Relaxed structures: Fm-3m TiN(100) on Pna21 CdP2(100)

13 cells of TiN(100) on 4 of CdP2(100), with [05-1] along [001]; the film is strained by +0.1% and −4.2% in the plane and +0.9% along its normal. The learned potential PET-MAD placed the film on the substrate, for up to three pairs of terminations. DFT then relaxed up to 6 Å on each side of the interface, with the rest of the substrate held and the rest of the film rigid, and the same atoms of each slab alone.

The strained slab of Fm-3m TiN(100) alone (78 N and 78 Ti atoms), relaxed in r2SCAN+rVV10:
156
Lattice="10.3401 0 0 0 10.8047 0 0 0 24" pbc="T T F"
N 6.147 0.085 6.62
N 2.17 0.916 6.62
N 8.533 1.747 6.62
N 4.556 2.578 6.62
N 0.579 3.409 6.62
N 6.943 4.24 6.62
N 2.966 5.071 6.62
N 9.329 5.902 6.62
N 5.352 6.734 6.62
N 1.375 7.565 6.62
N 7.738 8.396 6.62
N 3.761 9.227 6.62
N 10.124 10.058 6.62
Ti 4.159 0.5 6.812
Ti 0.182 1.331 6.812
Ti 6.545 2.162 6.812
Ti 2.568 2.994 6.812
Ti 8.931 3.825 6.812
Ti 4.954 4.656 6.812
Ti 0.977 5.487 6.812
Ti 7.34 6.318 6.812
Ti 3.363 7.149 6.812
Ti 9.726 7.98 6.812
Ti 5.749 8.811 6.812
Ti 1.772 9.642 6.812
Ti 8.136 10.474 6.812
Ti 6.147 0.085 8.841
N 4.159 0.5 8.797
Ti 2.17 0.916 8.841
N 0.182 1.331 8.797
Ti 8.533 1.747 8.841
N 6.545 2.162 8.797
Ti 4.556 2.578 8.84
N 2.568 2.994 8.797
Ti 0.579 3.409 8.841
N 8.931 3.825 8.797
Ti 6.943 4.24 8.841
N 4.954 4.656 8.797
Ti 2.966 5.071 8.84
N 0.977 5.487 8.797
Ti 9.329 5.903 8.841
N 7.34 6.318 8.797
Ti 5.352 6.734 8.841
N 3.363 7.149 8.797
Ti 1.375 7.565 8.84
N 9.726 7.981 8.797
Ti 7.738 8.396 8.84
N 5.749 8.812 8.797
Ti 3.761 9.227 8.841
N 1.773 9.643 8.797
Ti 10.124 10.059 8.84
N 8.136 10.474 8.797
Ti 4.159 0.5 10.892
Ti 0.182 1.331 10.892
Ti 6.545 2.163 10.892
Ti 2.568 2.994 10.892
Ti 8.931 3.825 10.892
Ti 4.954 4.656 10.892
Ti 0.977 5.487 10.892
Ti 7.341 6.318 10.893
Ti 3.364 7.15 10.893
Ti 9.727 7.981 10.892
Ti 5.75 8.812 10.892
Ti 1.773 9.643 10.892
Ti 8.136 10.474 10.892
N 6.147 0.085 10.969
N 2.171 0.916 10.969
N 8.534 1.747 10.969
N 4.556 2.578 10.969
N 0.58 3.409 10.969
N 6.943 4.24 10.969
N 2.966 5.072 10.969
N 9.329 5.903 10.969
N 5.352 6.734 10.969
N 1.375 7.565 10.969
N 7.738 8.396 10.969
N 3.761 9.227 10.969
N 10.124 10.058 10.969
Ti 6.147 0.085 13.084
N 4.159 0.502 13.051
Ti 2.17 0.916 13.084
N 0.182 1.333 13.051
Ti 8.533 1.747 13.084
N 6.546 2.164 13.051
Ti 4.556 2.578 13.084
N 2.569 2.995 13.051
Ti 0.58 3.409 13.084
N 8.932 3.826 13.051
Ti 6.943 4.24 13.084
N 4.955 4.657 13.051
Ti 2.966 5.072 13.084
N 0.978 5.489 13.051
Ti 9.329 5.903 13.084
N 7.341 6.32 13.051
Ti 5.352 6.734 13.084
N 3.364 7.151 13.051
Ti 1.375 7.565 13.084
N 9.727 7.982 13.051
Ti 7.738 8.396 13.084
N 5.75 8.813 13.051
Ti 3.761 9.227 13.084
N 1.773 9.644 13.051
Ti 10.124 10.058 13.084
N 8.136 10.476 13.051
N 6.146 0.088 15.197
Ti 4.157 0.503 15.174
N 2.17 0.919 15.197
Ti 0.18 1.334 15.174
N 8.533 1.75 15.197
Ti 6.543 2.165 15.174
N 4.556 2.581 15.197
Ti 2.566 2.996 15.174
N 0.579 3.412 15.197
Ti 8.929 3.827 15.174
N 6.942 4.243 15.197
Ti 4.952 4.659 15.174
N 2.965 5.075 15.197
Ti 0.975 5.49 15.174
N 9.328 5.906 15.197
Ti 7.338 6.321 15.174
N 5.351 6.737 15.197
Ti 3.361 7.152 15.174
N 1.374 7.568 15.197
Ti 9.724 7.983 15.174
N 7.737 8.399 15.197
Ti 5.747 8.814 15.174
N 3.76 9.23 15.197
Ti 1.771 9.645 15.174
N 10.123 10.061 15.197
Ti 8.134 10.477 15.174
Ti 6.146 0.088 17.198
Ti 2.169 0.919 17.198
Ti 8.533 1.75 17.198
Ti 4.556 2.581 17.198
Ti 0.579 3.412 17.198
Ti 6.942 4.243 17.198
Ti 2.965 5.074 17.198
Ti 9.328 5.906 17.198
Ti 5.351 6.737 17.198
Ti 1.374 7.568 17.198
Ti 7.737 8.399 17.198
Ti 3.76 9.23 17.198
Ti 10.123 10.061 17.198
N 4.158 0.501 17.407
N 0.181 1.332 17.407
N 6.544 2.163 17.407
N 2.567 2.994 17.407
N 8.93 3.825 17.407
N 4.953 4.656 17.407
N 0.976 5.487 17.407
N 7.339 6.319 17.407
N 3.362 7.15 17.407
N 9.726 7.981 17.407
N 5.749 8.812 17.407
N 1.772 9.643 17.407
N 8.135 10.474 17.407
